Relaxed point defects in La3Mn2Sb3O14 (R-3m)

Each is one defect in a periodic cell, named by the atoms that it adds and removes. Nearby atoms may have rearranged, and its site needn't be the most stable one. Unless it was free, the lattice is the bulk crystal's, which may come from another functional.

One interstitial O atom (La3Mn2O15Sb3), relaxed in r2SCAN+U with the lattice free:
23
Lattice="-3.8051 2.228 6.0911 -3.6799 -2.1915 -6.0244 -0.031 -4.2346 5.9897" pbc="T T T"
O -3.844 -2.236 -4.515
O -3.899 -1.99 -2.21
O -3.899 -3.815 -0.322
O -5.5 -1.082 -0.349
O -2.269 -1.069 -0.343
Sb -2.025 -3.113 -0.074
O -2.267 -2.933 1.853
O -5.42 -2.849 1.907
O -3.913 -0.338 1.901
La -2.105 -5.294 2.838
Mn -3.919 -1.993 2.984
La -0.178 -1.959 3.007
O -3.907 -3.619 4.018
O -2.464 -1.168 4.062
O -5.464 -1.103 4.128
Sb -3.927 -4.103 5.937
Mn -3.941 1.891 5.858
Sb -2.052 -0.891 5.978
O -3.926 -0.225 6.34
O -5.352 -2.793 6.41
O -2.564 -2.75 6.444
La -2.026 -3.072 8.899
O -3.962 -2.045 9.962

One interstitial C atom (CLa12Mn8O56Sb12), relaxed in r2SCAN+U with the lattice free:
89
Lattice="7.5905 4.4221 -5.9307 7.6067 -4.3972 5.9697 -0.0297 -8.8001 -5.9361" pbc="T T T"
O 7.587 -4.301 -9.859
La 9.494 -3.285 -8.855
La 5.685 -3.263 -8.83
O 5.493 -5.654 -7.856
O 9.694 -5.661 -7.862
O 7.602 -1.913 -7.853
O 6.129 -3.566 -6.278
O 9.014 -3.596 -6.315
O 7.593 -6.235 -6.223
Mn 7.14 -8.468 -5.992
Sb 1.9 -5.53 -5.977
Sb 5.71 1.062 -5.972
Sb 11.523 -8.749 -5.857
Sb 5.704 -5.499 -5.938
Sb 9.504 -5.513 -5.931
Sb 7.601 -2.223 -5.937
O 2.255 -7.518 -5.648
O 5.264 -7.48 -5.603
O 13.029 -7.486 -5.623
O 3.795 -4.962 -5.612
O 11.401 -4.869 -5.605
O 6.121 -0.892 -5.607
O 9.119 -0.901 -5.609
O 7.609 1.615 -5.604
O 10.117 -7.344 -5.463
O 5.421 1.238 -4.066
O 3.775 -9.068 -3.995
O 1.667 -5.406 -4.046
O 5.925 -5.38 -4.013
O 13.517 -5.37 -4.007
O 9.242 -5.327 -4.009
O 7.607 -2.471 -4.011
O 9.744 1.217 -4.034
O 11.502 -9.007 -3.897
O 7.545 -8.765 -3.919
O 3.75 -2.195 -3.941
O 11.384 -2.132 -3.908
La 3.791 -4.398 -3.053
La 9.432 -1.052 -3.057
La 7.585 2.249 -3.087
La 9.496 -7.691 -2.975
Mn -0.003 -4.428 -3.001
La 11.376 -4.364 -3.033
La 5.67 -1.099 -3.009
Mn 3.817 2.182 -2.964
La 5.687 -7.702 -2.913
Mn 7.605 -4.394 -2.949
La 1.873 -1.124 -2.89
La 13.289 -1.08 -2.898
Mn 11.393 2.181 -2.945
O 7.462 0.113 -2.223
O 3.8 -6.56 -2.018
O 11.361 -6.547 -2.015
O 5.467 -10.061 -1.924
O 9.713 -10.051 -1.939
O 7.6 -6.335 -1.9
O 1.679 -3.485 -1.947
O 5.919 -3.43 -1.925
O 9.31 -3.403 -1.911
O 13.513 -3.449 -1.93
O 3.832 0.232 -1.9
O 11.377 0.23 -1.884
O 2.387 -1.428 -0.36
O 8.876 -0.793 -0.393
O 7.603 -10.559 -0.325
O 6.131 -7.98 -0.343
O 9.051 -8 -0.339
O 11.438 -4.082 -0.312
O 3.808 -4.001 -0.344
O 12.92 -1.386 -0.344
O 5.366 -1.34 -0.28
Mn 7.592 -12.802 0.028
Sb 5.695 -9.905 -0.001
Sb 7.592 -6.656 0.018
Mn 11.309 -6.353 0.008
Mn 3.932 -6.304 0.001
Sb 1.908 -3.357 -0.025
Sb 5.705 -3.347 0.004
C 9.907 -1.355 -0.047
Sb 3.799 -0.048 0.016
Sb 9.527 -3.485 0.054
O 6.036 -5.352 0.303
O 9.182 -5.414 0.311
O 7.602 -3.02 0.463
O 7.593 -6.86 1.948
O 5.428 -3.212 1.927
O 9.744 -3.31 2.018
La 7.609 -2.202 2.895
O 7.591 -4.352 3.952

One interstitial F atom (FLa12Mn8O56Sb12, net moment 1 μB), relaxed in r2SCAN+U with the lattice free:
89
Lattice="7.5736 4.3391 -5.9735 7.55 -4.3611 5.9273 0.0309 -8.7208 -5.9655" pbc="T T T"
O 7.557 -4.364 -9.891
La 5.685 -3.269 -8.887
La 9.457 -3.31 -8.94
Mn 7.594 -0.047 -8.949
O 5.485 -5.638 -7.901
O 9.698 -5.632 -7.905
O 7.588 -1.944 -7.884
O 9.004 -3.57 -6.353
O 7.576 -6.176 -6.291
O 6.099 -3.559 -6.306
Mn 7.938 -8.654 -5.987
Sb 11.372 -8.744 -5.967
Mn 14.864 -8.642 -5.999
Sb 1.896 -5.529 -5.971
Sb 5.68 -5.508 -5.978
Sb 9.454 -5.479 -5.973
Sb 13.221 -5.499 -6.008
Sb 7.569 -2.222 -5.958
Sb 5.714 1.073 -5.94
O 2.323 -7.471 -5.568
O 5.218 -7.447 -5.571
O 9.855 -7.438 -5.633
O 12.874 -7.44 -5.628
O 3.786 -4.927 -5.634
O 11.349 -4.944 -5.648
O 6.054 -0.915 -5.623
O 9.009 -0.845 -5.589
O 7.626 1.628 -5.543
O 11.372 -2.211 -4.291
O 1.643 -5.365 -4.054
O 5.927 -5.359 -4.059
O 13.478 -5.327 -4.085
O 3.789 -9.202 -4.019
O 11.365 -8.976 -4.028
O 7.628 -8.742 -3.957
O 9.244 -5.337 -4.046
O 7.592 -2.476 -4.035
O 5.479 1.187 -4.012
O 9.874 1.259 -4.042
O 3.803 -2.142 -3.929
La 5.718 -7.666 -3.069
La 3.787 -4.352 -3.106
La 11.358 -4.293 -3.077
La 9.525 -1.163 -3.068
La 13.201 -1.167 -3.059
Mn 7.563 -4.398 -2.999
La 1.878 -1.112 -2.953
Mn 3.783 2.146 -2.986
Mn 11.347 2.142 -2.995
La 7.574 2.159 -3
La 9.499 -7.638 -2.935
La 5.712 -1.1 -2.927
O 3.826 -6.552 -2.184
O 7.662 -0.025 -2.057
O 5.318 -10.063 -1.99
O 9.682 -10.018 -1.964
O 11.369 -6.476 -2.042
O 7.569 -6.325 -1.969
O 5.889 -3.431 -1.971
O 9.163 -3.457 -1.926
O 13.567 -3.456 -1.911
O 1.681 -3.436 -1.948
F 11.36 -2.137 -1.925
O 3.777 0.247 -1.924
O 11.355 0.455 -1.933
O 6.076 -7.929 -0.456
O 7.524 -10.501 -0.415
O 9.002 -7.956 -0.391
O 3.789 -3.987 -0.385
O 2.324 -1.387 -0.394
O 5.227 -1.385 -0.375
Mn 4.042 -6.339 -0.208
O 11.354 -3.994 -0.23
O 9.769 -1.277 -0.229
O 12.939 -1.267 -0.223
Sb 7.58 -6.596 -0.044
Mn 11.455 -6.211 -0.018
Sb 1.922 -3.296 -0.018
Sb 5.669 -3.304 -0.045
Sb 9.447 -3.305 -0.024
Sb 3.761 -0.067 -0.004
O 6.065 -5.275 0.244
O 9.056 -5.272 0.309
O 7.547 -2.728 0.337
O 7.523 -6.838 1.881
O 5.41 -3.193 1.885
O 9.652 -3.178 1.909
La 7.552 -2.225 2.907
O 7.502 -4.386 3.903

One interstitial B atom (BLa12Mn8O56Sb12, net moment 1 μB), relaxed in r2SCAN+U with the lattice free:
89
Lattice="7.5705 4.342 -5.9188 7.7333 -4.4676 6.0348 0.0265 -8.7773 -5.9533" pbc="T T T"
O 7.866 -4.52 -9.574
La 5.847 -3.321 -8.854
La 7.672 -6.665 -8.772
La 9.595 -3.34 -8.774
O 5.449 -5.653 -7.812
O 7.632 -1.941 -7.83
O 9.858 -5.713 -7.71
O 7.57 -5.867 -6.304
Sb 11.025 -8.455 -6.214
O 6.035 -3.498 -6.24
O 9.087 -3.504 -6.209
Sb 3.847 -8.779 -5.95
Mn 0.478 -8.746 -5.905
Sb 13.361 -5.606 -5.885
Sb 5.681 -5.481 -5.905
Mn 4.012 -2.483 -5.939
Sb 7.578 -2.216 -5.912
Sb 5.683 0.981 -5.909
Sb 9.446 1.091 -5.915
Sb 9.455 -5.432 -5.826
O 2.319 -7.437 -5.668
O 9.436 -7.471 -5.553
O 5.275 -7.425 -5.565
O 3.793 -4.794 -5.587
O 6.025 -0.96 -5.611
O 7.554 1.685 -5.595
O 11.363 -4.838 -5.463
O 8.973 -0.833 -5.541
O 13.851 -8.335 -5.255
B 13.015 -9.383 -5.127
O 12.113 -9.426 -4.079
O 3.822 -9.039 -4.023
O 1.694 -5.364 -4.016
O 5.925 -5.366 -3.977
O 7.554 -2.537 -3.998
O 5.501 1.114 -3.976
O 9.691 1.247 -4.004
O 13.633 -5.488 -3.884
O 9.289 -5.386 -3.887
O 3.826 -2.263 -3.906
O 7.702 -8.884 -3.826
O 11.529 -2.346 -3.826
La 9.516 -1.239 -3.108
La 5.785 -7.747 -3.013
La 7.726 -11.051 -2.859
Mn 15.292 -4.512 -2.878
La 3.816 -4.422 -2.863
Mn 7.617 -4.434 -2.89
La 5.714 -1.15 -2.914
Mn 3.819 2.138 -2.945
La 9.52 -7.704 -2.816
La 11.501 -4.514 -2.829
La 13.375 -1.201 -2.832
O 11.267 0.116 -2.184
O 5.57 -10.026 -1.991
O 11.529 -6.772 -1.961
O 7.659 -0.147 -1.984
O 9.94 -9.993 -1.867
O 3.973 -6.625 -1.932
O 7.671 -6.404 -1.859
O 5.969 -3.476 -1.852
O 9.345 -3.468 -1.859
O 1.678 -3.404 -1.929
O 3.814 0.214 -1.926
O 13.626 -3.565 -1.808
O 7.777 -10.462 -0.347
O 11.469 -3.945 -0.256
O 3.801 -3.823 -0.313
O 2.266 -1.276 -0.32
O 5.326 -1.35 -0.264
O 9.814 -1.295 -0.259
O 6.16 -7.97 -0.241
O 9.178 -7.946 -0.243
O 12.956 -1.555 -0.202
Sb 9.638 -9.909 0.08
Mn 4.204 -6.903 0.078
Sb 7.667 -6.627 0.081
Sb 5.725 -3.339 0.069
Sb 9.573 -3.321 0.064
Mn 7.711 -0.402 0.064
O 6.129 -5.324 0.383
O 9.068 -5.239 0.438
O 7.645 -2.685 0.378
O 7.665 -6.914 2.004
O 5.566 -3.223 1.99
O 9.827 -3.177 1.986
Mn 3.854 -2.178 2.896
La 9.63 -5.575 2.967
O 7.777 -4.492 3.958

One interstitial N atom (La12Mn8NO56Sb12, net moment 1 μB), relaxed in r2SCAN+U with the lattice free:
89
Lattice="7.6039 4.3896 -5.9221 7.5937 -4.3842 5.9131 0.0005 -8.78 -5.9221" pbc="T T T"
O 7.727 -4.45 -9.89
O 5.527 -5.603 -7.905
O 9.777 -5.634 -7.866
O 7.626 -1.968 -7.905
O 7.618 -6.054 -6.305
O 9.061 -3.554 -6.305
O 6.073 -3.495 -6.222
Sb 5.714 -5.507 -5.979
Mn 4.3 -2.471 -5.991
Sb 7.635 -2.179 -5.979
Sb 9.526 -5.489 -5.941
O 3.815 -4.826 -5.66
O 6.097 -0.875 -5.66
O 2.304 -7.481 -5.65
O 9.894 -7.466 -5.65
O 5.247 -7.419 -5.639
O 12.818 -7.389 -5.635
O 11.422 -4.819 -5.65
O 9.058 -0.818 -5.639
O 7.641 1.762 -5.65
O 3.825 -9.057 -4.062
O 11.425 -9.065 -4.072
O 5.947 -5.363 -4.057
O 13.573 -5.345 -4.072
O 7.628 -2.452 -4.057
O 3.919 -2.251 -4.066
O 9.765 1.232 -4.062
O 1.733 -5.4 -4.015
O 9.339 -5.381 -4.016
O 5.553 1.215 -4.015
O 7.68 -8.821 -3.948
O 11.489 -2.223 -3.948
La 13.412 -7.732 -3.188
La 5.761 -7.708 -3.092
La 9.565 -1.118 -3.092
La 9.534 -7.725 -2.951
Mn 0.034 -4.403 -3.01
La 3.847 -4.42 -2.973
Mn 7.646 -4.403 -3.008
La 11.466 -4.377 -2.951
La 5.761 -1.105 -2.973
Mn 3.84 2.189 -3.01
La 1.972 -7.705 -2.949
La 7.668 2.162 -2.949
O 3.887 -6.612 -2.062
O 7.679 -0.044 -2.062
O 5.506 -9.997 -1.992
O 9.758 -10.037 -1.953
N 11.656 -6.718 -1.983
O 7.586 -6.333 -1.982
O 1.718 -3.41 -1.996
O 5.965 -3.433 -1.965
O 9.287 -3.386 -1.982
O 13.581 -3.416 -1.953
O 3.821 0.234 -1.996
O 11.421 0.247 -1.992
O 10.566 -6.089 -1.388
O 7.598 -10.518 -0.382
O 8.956 -8.011 -0.388
O 6.059 -7.889 -0.379
O 3.817 -3.867 -0.399
O 11.425 -3.734 -0.388
O 5.267 -1.356 -0.399
O 2.296 -1.314 -0.378
O 9.871 -1.286 -0.379
O 12.917 -1.305 -0.382
Sb 5.71 -9.868 -0.066
Sb 7.593 -6.582 -0.06
Sb 1.925 -3.288 -0.066
Sb 9.506 -3.268 -0.06
Mn 0.368 -0.201 -0.061
Sb 3.82 -0.006 -0.066
Sb 11.41 0.006 -0.066
Sb 9.49 -9.897 -0.032
Mn 4.161 -6.736 -0.043
Sb 5.718 -3.29 -0.041
Sb 13.326 -3.254 -0.032
Mn 7.924 -0.219 -0.043
O 6.052 -5.281 0.26
O 7.609 -2.584 0.26
O 8.903 -5.129 0.378
O 7.599 -6.864 1.863
O 5.526 -3.179 1.887
O 9.753 -3.132 1.863
La 9.559 -5.508 2.783
Mn 3.833 -2.202 2.907
La 5.757 -5.487 2.955
La 7.64 -2.226 2.955
O 7.71 -4.44 3.836

One interstitial Be atom (BeLa12Mn8O56Sb12), relaxed in r2SCAN+U with the lattice free:
89
Lattice="7.6408 4.4114 -5.975 7.6105 -4.4133 5.935 0.0168 -8.7973 -5.9349" pbc="T T T"
O 7.936 -4.256 -9.963
La 7.863 -6.543 -8.988
La 5.919 -3.175 -8.988
O 5.85 -5.46 -8.801
La 9.649 -3.267 -8.809
O 9.875 -5.668 -7.857
O 7.683 -1.871 -7.857
O 7.704 -6.208 -6.316
O 9.052 -3.612 -6.305
O 6.13 -3.481 -6.316
Mn 0.483 -8.558 -5.969
Sb 5.645 -5.579 -6.027
Sb 13.34 -5.501 -5.975
Sb 5.723 1 -5.984
Sb 9.559 1.047 -5.975
Mn 7.62 -8.423 -5.947
Sb 1.882 -5.459 -5.87
Sb 9.555 -5.527 -5.943
Mn 4.169 -2.445 -5.948
Sb 7.645 -2.219 -5.943
O 9.919 -7.525 -5.596
O 2.456 -7.42 -5.626
O 12.804 -7.421 -5.56
O 11.441 -4.905 -5.61
O 6.098 -0.904 -5.596
O 9.13 -0.898 -5.613
O 7.629 1.541 -5.561
O 5.481 -7.802 -5.516
O 3.638 -4.609 -5.516
O 11.421 -9.304 -4.094
O 5.903 -5.43 -4.07
O 13.609 -5.291 -4.064
O 9.876 1.174 -4.064
O 5.307 1.286 -4.094
O 9.325 -5.417 -4.013
O 7.625 -2.471 -4.013
O 3.783 -9.121 -3.947
O 7.721 -8.798 -3.9
O 1.646 -5.419 -3.947
O 3.895 -2.17 -3.901
O 11.506 -2.193 -3.918
La 5.764 -7.714 -2.999
Mn 0.03 -4.383 -2.96
La 3.855 -4.407 -3.002
Mn 7.605 -4.447 -3.026
La 11.43 -4.419 -3.008
La 9.541 -1.149 -3.005
La 9.572 -7.709 -2.9
La 5.763 -1.111 -2.901
Mn 3.557 2.023 -2.745
O 11.521 -6.639 -2.064
O 7.663 0.041 -2.063
O 3.925 -6.569 -1.992
O 9.284 -3.478 -1.979
O 13.58 -3.385 -1.955
O 11.512 0.196 -1.954
O 5.537 -10.068 -1.926
O 9.74 -10.038 -1.878
O 7.609 -6.34 -1.942
O 5.967 -3.497 -1.942
O 1.704 -3.427 -1.926
O 3.83 0.197 -1.878
O 8.936 -8.011 -0.401
O 11.424 -3.918 -0.443
O 5.183 -1.512 -0.401
O 9.974 -1.405 -0.442
O 7.622 -10.616 -0.283
O 6.074 -7.937 -0.329
O 3.817 -4.031 -0.327
O 2.27 -1.348 -0.283
Sb 9.517 -3.343 -0.054
Sb 7.594 -6.62 -0.015
Mn 4.092 -6.46 0.029
Sb 5.719 -3.37 -0.015
O 12.962 -1.354 0.022
Sb 11.365 -0.003 -0.049
Sb 3.85 -0.099 0.066
O 6.067 -5.334 0.344
O 9.055 -5.275 0.328
O 7.613 -2.777 0.328
Be 12.779 -1.46 1.719
O 7.621 -6.871 1.922
O 5.514 -3.22 1.922
O 9.737 -3.216 1.893
La 9.549 -5.563 2.89
La 7.611 -2.205 2.89
La 5.767 -5.508 3.01
Mn 3.856 -2.242 2.975
O 7.69 -4.398 3.903
